Relaxed structures: Ia-3d Y3Al5O12(110) on I4/mmm Sr2TiO4(110)

1 cell of Y3Al5O12(110) on 3 of Sr2TiO4(110), with [1-11] along [3-3-1]; the film is strained by +5.0% and −2.8% in the plane and −0.5% along its normal. The learned potential PET-MAD placed the film on the substrate, for up to three pairs of terminations. DFT then relaxed up to 6 Å on each side of the interface, with the rest of the substrate held and the rest of the film rigid, and the same atoms of each slab alone.

The interface (50 Al, 204 O, 42 Sr, 21 Ti and 30 Y atoms), relaxed in r2SCAN+rVV10:
347
Lattice="-8.2335 -6.2893 0 8.2335 -6.2893 0 0 0 56" pbc="T T F"
O -4.446 -6.289 7.478
O 1.043 -6.289 7.478
O 6.532 -6.289 7.478
O 0.152 -10.686 8.537
O -2.594 -8.182 8.537
O 2.895 -8.182 8.537
Ti -3.015 -6.29 8.534
Ti 2.474 -6.29 8.534
Ti 7.963 -6.29 8.534
O -2.592 -4.397 8.537
O 2.897 -4.397 8.537
O 0.151 -1.893 8.537
Sr -5.554 -8.192 8.612
Sr -0.065 -8.192 8.612
Sr 5.424 -8.192 8.612
Sr -5.555 -4.387 8.611
Sr -0.066 -4.387 8.611
Sr 5.423 -4.387 8.611
O -6.686 -6.29 9.829
O -1.197 -6.29 9.829
O 4.292 -6.29 9.829
O -3.971 -6.29 10.084
O 1.518 -6.29 10.084
O 7.007 -6.29 10.084
Sr 0.007 -10.762 11.334
O -5.461 -8.29 11.291
O 0.028 -8.29 11.291
O 5.517 -8.29 11.291
Sr -2.735 -8.105 11.334
Sr 2.754 -8.106 11.334
Ti -5.527 -6.289 11.28
Ti -0.038 -6.289 11.28
Ti 5.451 -6.289 11.28
Sr -2.738 -4.473 11.334
Sr 2.751 -4.473 11.334
O -5.457 -4.288 11.29
O 0.032 -4.288 11.29
O 5.521 -4.288 11.29
Sr 0.01 -1.816 11.334
O -6.874 -6.288 12.642
O -1.385 -6.288 12.642
O 4.103 -6.288 12.642
O -4.132 -6.289 12.729
O 1.357 -6.289 12.729
O 6.846 -6.289 12.729
O 0 -10.589 14.052
O -2.744 -8.279 14.052
O 2.745 -8.279 14.052
Sr -5.489 -8.12 14.052
Sr 0 -8.12 14.052
Sr 5.489 -8.12 14.052
Ti -2.744 -6.289 14.052
Ti 2.744 -6.289 14.052
Sr -5.489 -4.458 14.052
Sr 0 -4.458 14.052
Sr 5.489 -4.458 14.052
O -2.744 -4.3 14.052
O 2.744 -4.3 14.052
O 0 -1.99 14.052
Ti 0 0 14.052
O -6.861 -6.289 15.424
O -4.117 -6.289 15.424
O -1.372 -6.289 15.424
O 1.372 -6.289 15.424
O 4.117 -6.289 15.424
O 6.861 -6.289 15.424
Sr 0 -10.748 16.796
O -5.489 -8.279 16.796
O 0 -8.279 16.796
O 5.489 -8.279 16.796
Sr -2.744 -8.12 16.796
Sr 2.744 -8.12 16.796
Ti -5.489 -6.289 16.796
Ti 0 -6.289 16.796
Ti 5.489 -6.289 16.796
Sr -2.744 -4.458 16.796
Sr 2.744 -4.458 16.796
O -5.489 -4.3 16.796
O 0 -4.3 16.796
O 5.489 -4.3 16.796
Sr 0 -1.831 16.796
O -6.861 -6.289 18.168
O -4.117 -6.289 18.168
O -1.372 -6.289 18.168
O 1.372 -6.289 18.168
O 4.117 -6.289 18.168
O 6.861 -6.289 18.168
O 0 -10.589 19.541
O -2.744 -8.279 19.541
O 2.745 -8.279 19.541
Sr -5.489 -8.12 19.541
Sr 0 -8.12 19.541
Sr 5.489 -8.12 19.541
Ti -2.744 -6.289 19.541
Ti 2.744 -6.289 19.541
Sr -5.489 -4.458 19.541
Sr 0 -4.458 19.541
Sr 5.489 -4.458 19.541
O -2.744 -4.3 19.541
O 2.744 -4.3 19.541
O 0 -1.99 19.541
Ti 0 0 19.541
O -4.076 -6.27 20.913
O -1.367 -6.289 20.941
O 1.352 -6.292 20.871
O 6.875 -6.274 20.937
O -6.829 -6.243 20.859
O 4.099 -6.322 20.967
Sr 0.073 -10.78 22.114
O -5.529 -8.271 22.085
O 0.03 -8.329 22.234
Sr -2.789 -8.161 22.211
Sr 2.824 -8.142 22.211
Ti -0.024 -6.285 22.237
Sr 2.745 -4.418 22.248
O 5.332 -4.285 22.202
Sr -2.786 -4.468 22.277
O 0.064 -4.331 22.319
Sr -0.019 -1.84 22.265
O 5.577 -8.23 22.35
Ti -5.588 -6.395 22.353
Ti 5.484 -6.239 22.391
O -5.419 -4.288 22.38
O 1.501 -6.412 23.509
O -6.954 -6.273 23.554
O -4.087 -6.425 23.661
O 6.944 -5.838 23.669
O 4.226 -6.351 23.834
O -1.165 -6.33 23.762
Sr 0.025 -8.232 24.794
O -2.573 -4.51 24.84
O -2.379 -8.291 24.906
Ti -2.804 -6.451 24.915
Ti 2.569 -6.26 24.929
O -0.265 -2.032 24.904
Sr 0.006 -4.463 25.02
O 2.723 -4.432 25.014
Sr -5.272 -4.598 25.142
Ti -0.327 -0.259 25.128
Sr 5.21 -4.308 25.189
Sr 5.369 -8.46 25.286
O 2.901 -8.244 25.307
O 6.314 -6.416 26.134
O -7.094 -5.925 26.099
O 1.175 -6.441 26.196
O -3.748 -6.298 26.513
O 0.348 -9.608 26.816
Sr -5.834 -8.046 27
Y 2.008 -8.102 27.438
Al 1.072 -11.219 27.587
O 2.674 -10.218 27.712
O 5.151 -4 27.772
O -2.948 -2.99 27.819
Al -3.075 -6.489 28.146
O -0.597 -11.706 28.195
O -1.379 -6.933 28.238
Y 5.519 -6.126 28.261
Y -1.193 -9.344 28.438
O 2.41 -3.481 28.59
O -4.073 -7.805 28.705
O -6.537 -6.259 28.691
O 3.533 -7.259 28.798
O -0.285 -2.047 28.815
Al -4.268 -3.645 28.988
Al -1.65 -3.135 28.958
O 0.68 -8.046 29.266
Al 4.077 -3.294 29.303
O -3.553 -5.267 29.37
Al 0.052 -0.327 29.433
Al -0.163 -6.377 29.502
O -0.792 -4.595 29.531
O 4.348 -5.031 30.054
O -0.198 -10.43 30.244
O 6.602 -6.647 30.245
Al 3.135 -6.296 30.24
Y 1.082 -3.337 30.237
O -2.514 -9.104 30.28
O 1.436 -5.726 30.262
O 2.743 -9.831 30.359
Y -5.114 -6.657 30.388
O -2.838 -2.88 30.421
Al 1.055 -9.296 30.466
O 3.162 -2.596 30.924
O 0.923 -0.815 30.965
O -0.848 -6.765 31.135
Al -1.984 -1.618 31.445
Al -2.098 -7.964 31.546
Y 6.195 -4.741 31.489
Y -2.042 -4.828 31.552
O 3.213 -6.974 31.927
O -3.3 -6.732 31.937
O -0.866 -2.876 31.973
O 1.008 -8.781 32.145
Al -7.208 -6.363 32.545
Y 1.093 -6.336 32.518
O -5.58 -5.699 32.545
Al 3.078 -3.233 32.547
Y 3.029 -9.557 32.572
O 1.462 -3.903 32.559
O 5.776 -6.788 32.745
O -1.659 -9.121 32.8
O -0.14 -11.372 32.945
O 4.274 -4.494 32.946
O -0.66 -5.1 33.426
O -3.447 -4.478 33.426
Al 0.005 -9.505 33.583
Al -4.113 -6.362 33.583
Al 4.121 -6.361 33.582
Al 0.005 -3.217 33.583
O -4.777 -8.244 33.742
O 0.669 -1.333 33.741
O 3.952 -8.236 34.249
O 0.174 -7.63 34.248
O 1.664 -9.885 34.42
O 2.461 -5.981 34.419
Y -3.082 -9.505 34.647
O -2.635 -7.002 34.573
Al -1.005 -6.36 34.626
Y 7.205 -6.364 34.647
Al -3.104 -3.217 34.627
O -1.472 -2.576 34.575
O -0.948 -10.136 35.106
O 5.074 -5.731 35.104
O -4.931 -5.988 35.261
O 0.821 -3.59 35.261
Y 2.064 -7.934 35.691
Al -6.172 -4.784 35.689
Al 2.062 -4.794 35.69
Y 2.064 -1.644 35.69
O -7.414 -5.989 36.119
O 3.304 -3.59 36.119
O -0.948 -5.738 36.275
O -3.161 -3.841 36.275
Y -3.08 -6.365 36.735
Y -1.028 -3.214 36.736
Al -1.003 -9.509 36.754
O -2.633 -8.867 36.808
O 6.757 -7.001 36.809
Al 5.128 -6.358 36.753
O 2.461 -9.89 36.962
O 1.664 -5.978 36.961
O 0.171 -8.235 37.133
O 3.954 -7.633 37.13
O -4.774 -7.624 37.64
O 0.664 -1.955 37.641
Al 0.005 -6.362 37.797
Al -4.113 -3.218 37.797
Al 4.12 -3.218 37.798
Al 0.004 -0.073 37.797
O -0.657 -10.768 37.956
O 4.78 -5.1 37.955
O -3.946 -5.091 38.462
O -0.163 -4.488 38.464
O -1.656 -6.745 38.633
O -2.453 -2.833 38.634
Al -5.12 -6.364 38.842
O -6.75 -5.72 38.787
O 2.64 -3.86 38.787
Al 1.012 -3.214 38.841
Y 1.037 -9.51 38.861
Y 3.089 -6.361 38.861
O 3.17 -8.881 39.318
O 0.955 -6.986 39.319
O -3.297 -9.133 39.476
O 7.422 -6.734 39.477
Al -2.055 -7.929 39.905
Y -2.054 -4.788 39.905
Y 6.179 -4.788 39.905
Al -2.053 -1.649 39.906
O -0.815 -9.133 40.335
O 4.939 -6.735 40.334
O -5.065 -6.99 40.491
O 0.958 -2.588 40.49
Y -7.198 -6.359 40.949
Y 3.09 -3.22 40.948
O 1.483 -10.145 41.022
Al 3.114 -9.502 40.968
Al 1.011 -6.364 40.968
O 2.643 -5.722 41.022
O -2.452 -6.74 41.175
O -1.655 -2.838 41.176
O -0.165 -5.091 41.348
O -3.943 -4.486 41.344
O -0.66 -11.389 41.855
O 4.787 -4.478 41.855
Al 0.005 -9.506 42.012
Al -4.112 -6.361 42.011
Al 4.12 -6.362 42.013
Al 0.005 -3.216 42.013
O 3.456 -8.244 42.171
O 0.669 -7.623 42.17
O -4.281 -8.236 42.678
O 0.174 -1.341 42.678
O -5.772 -5.981 42.849
O 1.664 -3.595 42.849
O 5.598 -7.044 43.041
Al 7.226 -6.366 43.049
Y -1.043 -6.313 43.037
Al -3.106 -9.515 43.089
O -1.472 -8.81 43.06
Y -3.1 -3.189 43.128
O -0.99 -3.832 43.534
O 0.803 -9.914 43.638
O 3.273 -5.982 43.662
O -3.092 -5.824 43.658
Y 2.03 -7.929 44.051
Al -6.207 -4.825 44.126
Al 2.054 -4.786 44.078
Y 2.075 -1.631 44.141
O 3.222 -9.848 44.491
O 0.743 -5.955 44.465
O 7.323 -5.696 44.661
O 5.064 -3.932 44.718
Y -0.927 -9.706 45.122
Y 5.218 -6.376 45.221
Al -1.029 -3.257 45.24
Al -3.183 -6.258 45.396
O -6.579 -6.013 45.38
O 2.462 -3.685 45.397
O -2.7 -2.697 45.361
O 0.165 -1.971 45.497
O -4.255 -7.673 45.584
O 0.619 -8.141 45.863
O 3.463 -7.596 45.925
O -1.602 -6.907 45.962
Al 3.889 -9.595 46.193
Al 0.094 -6.234 46.171
Al 4.104 -3.186 46.206
Al 0.134 -0.223 46.305
O -3.909 -5.042 46.413
O -0.511 -4.473 46.353
O 0.012 -10.662 47.006
O -2.427 -9.361 46.968
O 6.678 -6.534 46.969
Al 2.977 -6.393 47.109
O 4.293 -5.301 47.156
Al 0.926 -9.127 47.349
O 1.408 -5.823 47.348
Y 1.161 -3.174 47.26
O 2.65 -9.45 47.523
Y -5.032 -6.711 47.608
Al -1.872 -7.794 47.715
O 3.177 -2.708 47.657
O 1.03 -0.945 47.728
Y -1.882 -11.125 48.068
O -0.297 -8.245 48.338
O -3.147 -7.003 48.524

The strained slab of Ia-3d Y3Al5O12(110) alone (50 Al, 120 O and 30 Y atoms), relaxed in r2SCAN+rVV10:
200
Lattice="-8.2335 -6.2893 0 8.2335 -6.2893 0 0 0 35.84" pbc="T T F"
O 0.387 -9.593 7.142
Y 1.967 -8.185 7.585
O -0.618 -12.069 8.051
O 2.641 -10.034 8.141
O 5.225 -4.055 8.099
O -2.941 -2.979 8.071
Al 0.966 -11.01 8.185
Y -1.297 -9.146 8.449
O -1.245 -6.782 8.352
Y 5.506 -6.12 8.504
Al -2.88 -6.402 8.673
O 2.49 -3.693 8.828
O -3.835 -7.775 8.875
O -6.509 -6.168 8.885
O 3.484 -7.291 8.981
Al -1.611 -3.171 9.125
O -0.245 -2.151 9.064
Al -4.207 -3.436 9.295
O 0.753 -7.921 9.392
Al 4.098 -3.33 9.404
Al 0.099 -0.463 9.47
Al -0.081 -6.317 9.745
O -3.555 -5.169 9.66
O 0.12 -10.434 9.819
O -0.793 -4.617 9.774
O 4.41 -5.109 10.295
Y 1.164 -3.357 10.344
O 6.698 -6.591 10.422
Al 3.142 -6.318 10.446
O -2.314 -9.137 10.477
Y -5.133 -6.686 10.523
O 1.467 -5.715 10.524
O 2.814 -9.7 10.646
Al 1.12 -9.234 10.55
O -2.808 -2.823 10.62
O 3.272 -2.6 11.081
O 0.957 -0.864 11.111
O -0.834 -6.759 11.32
Al -1.918 -1.589 11.612
Y 6.165 -4.748 11.688
Al -2.065 -7.964 11.756
Y -2.04 -4.794 11.766
O 3.195 -6.993 12.143
O -3.28 -6.738 12.121
O -0.871 -2.87 12.191
O 0.916 -8.856 12.255
Al -7.204 -6.395 12.689
Y 1.103 -6.295 12.719
O -5.579 -5.717 12.709
O 1.484 -3.891 12.75
Al 3.098 -3.222 12.708
Y 3.004 -9.555 12.783
O 5.782 -6.776 12.915
O -1.674 -9.133 13.016
O -0.138 -11.379 13.062
O 4.287 -4.499 13.12
O -0.659 -5.101 13.608
O -3.445 -4.479 13.608
Al 0.006 -9.506 13.765
Al -4.112 -6.362 13.765
Al 4.122 -6.361 13.764
Al 0.006 -3.218 13.765
O -4.776 -8.245 13.924
O 0.67 -1.334 13.923
O 3.953 -8.236 14.431
O 0.176 -7.631 14.43
O 1.666 -9.886 14.602
O 2.462 -5.982 14.602
Y -3.08 -9.506 14.829
O -2.634 -7.003 14.755
Al -1.003 -6.361 14.808
Y 7.206 -6.365 14.829
Al -3.103 -3.218 14.809
O -1.47 -2.577 14.757
O -0.946 -10.137 15.288
O 5.076 -5.731 15.286
O -4.929 -5.989 15.443
O 0.823 -3.59 15.443
Y 2.065 -7.934 15.873
Al -6.171 -4.785 15.871
Al 2.063 -4.795 15.872
Y 2.066 -1.645 15.872
O -7.412 -5.989 16.301
O 3.305 -3.591 16.301
O -0.947 -5.738 16.457
O -3.16 -3.842 16.458
Al -1.001 -9.51 16.936
Y -3.079 -6.366 16.917
Al 5.13 -6.359 16.935
Y -1.027 -3.215 16.918
O -2.632 -8.867 16.99
O 6.759 -7.002 16.991
O 2.462 -9.891 17.144
O 1.665 -5.979 17.143
O 0.173 -8.236 17.315
O 3.955 -7.634 17.312
O -4.773 -7.625 17.823
O 0.665 -1.956 17.823
Al 0.006 -6.363 17.979
Al -4.111 -3.219 17.979
Al 4.122 -3.219 17.98
Al 0.005 -0.073 17.979
O -0.655 -10.769 18.138
O 4.781 -5.101 18.137
O -3.944 -5.091 18.645
O -0.162 -4.489 18.646
O -1.655 -6.746 18.816
O -2.452 -2.834 18.816
Y 1.038 -9.511 19.043
Al -5.119 -6.365 19.024
Y 3.09 -6.361 19.043
O -6.748 -5.721 18.969
O 2.642 -3.861 18.969
Al 1.014 -3.215 19.023
O 3.172 -8.882 19.5
O 0.957 -6.986 19.501
O -3.296 -9.133 19.658
O 7.423 -6.735 19.659
Al -2.053 -7.929 20.087
Y -2.053 -4.789 20.087
Y 6.18 -4.789 20.087
Al -2.051 -1.65 20.088
O -0.814 -9.134 20.517
O 4.94 -6.736 20.517
O -5.063 -6.991 20.673
O 0.959 -2.589 20.672
Y -7.197 -6.36 21.131
Y 3.091 -3.221 21.13
O 1.484 -10.146 21.204
Al 3.115 -9.503 21.151
Al 1.012 -6.365 21.15
O 2.644 -5.723 21.204
O -2.451 -6.741 21.357
O -1.654 -2.838 21.359
O -0.164 -5.092 21.53
O -3.942 -4.487 21.526
O -0.659 -11.39 22.038
O 4.788 -4.479 22.037
Al 0.006 -9.507 22.194
Al -4.111 -6.361 22.193
Al 4.122 -6.362 22.195
Al 0.006 -3.217 22.195
O 3.458 -8.245 22.353
O 0.67 -7.623 22.352
O -4.28 -8.236 22.86
O 0.176 -1.342 22.86
O -5.771 -5.982 23.031
O 1.666 -3.596 23.031
O -1.471 -8.811 23.242
O 5.6 -7.045 23.223
Al 7.227 -6.366 23.231
Y -1.042 -6.314 23.219
Al -3.104 -9.516 23.271
Y -3.099 -3.19 23.311
O -0.989 -3.833 23.717
O 0.805 -9.915 23.82
O 3.274 -5.983 23.844
O -3.091 -5.825 23.84
Y 2.032 -7.93 24.234
Al -6.206 -4.826 24.308
Al 2.056 -4.787 24.26
Y 2.076 -1.632 24.324
O 0.744 -5.956 24.648
O 3.224 -9.848 24.673
O 7.325 -5.697 24.843
O 5.065 -3.933 24.901
Y -0.926 -9.707 25.304
Y 5.219 -6.377 25.403
Al -1.028 -3.258 25.422
O -2.699 -2.698 25.543
Al -3.182 -6.258 25.578
O -6.578 -6.014 25.562
O 2.463 -3.685 25.579
O 0.166 -1.972 25.679
O -4.254 -7.674 25.766
O 0.62 -8.142 26.045
O 3.464 -7.597 26.108
O -1.601 -6.908 26.144
Al 3.89 -9.595 26.375
Al 0.096 -6.235 26.354
Al 4.105 -3.187 26.388
O -0.51 -4.474 26.535
Al 0.135 -0.224 26.488
O -3.908 -5.043 26.595
O -2.426 -9.362 27.15
O 0.013 -10.663 27.188
O 6.679 -6.535 27.151
Al 2.978 -6.394 27.291
O 4.294 -5.302 27.337
Y 1.162 -3.174 27.442
Al 0.928 -9.128 27.532
O 1.409 -5.824 27.53
O 2.651 -9.45 27.705
Y -5.031 -6.712 27.79
O 3.178 -2.708 27.839
Al -1.871 -7.795 27.898
O 1.032 -0.946 27.91
Y -1.88 -11.126 28.251
O -0.296 -8.245 28.52
O -3.145 -7.004 28.706
